Relaxed crystal structures

Ag3BiTe4 (C2/m), relaxed in r2SCAN+rVV10:
{"group": "C2/m", "cell": {"a": 11.751, "b": 8.453, "c": 4.378, "beta": 89.91}, "sites": [["Ag", "2a", 0, 0, 0], ["Ag", "4f", 0.25, 0.25, 0.5], ["Bi", "2b", 0, 0.5, 0], ["Te", "4h", 0, 0.2375, 0.5], ["Te", "4i", 0.24, 0, 0.9053]]}

Ag3BiTe4 (I-42m), relaxed in r2SCAN+rVV10:
{"group": "I-42m", "cell": {"a": 6.442, "c": 12.834}, "sites": [["Bi", "2a", 0, 0, 0], ["Ag", "2b", 0, 0, 0.5], ["Ag", "4d", 0, 0.5, 0.25], ["Te", "8i", 0.2624, 0.2624, 0.132]]}

Ag3SiTe4 (I-42m), relaxed in r2SCAN+rVV10:
{"group": "I-42m", "cell": {"a": 6.213, "c": 12.415}, "sites": [["Ag", "2a", 0, 0, 0], ["Ag", "4d", 0, 0.5, 0.25], ["Si", "2b", 0, 0, 0.5], ["Te", "8i", 0.2339, 0.2339, 0.381]]}

MgCd3Te4 (P-4m2), relaxed in r2SCAN+rVV10:
{"group": "P-4m2", "cell": {"a": 4.599, "c": 12.97}, "sites": [["Cd", "1a", 0, 0, 0], ["Cd", "2f", 0.5, 0.5, 0.252], ["Mg", "1d", 0, 0, 0.5], ["Te", "2g", 0, 0.5, 0.126], ["Te", "2g", 0, 0.5, 0.6212]]}
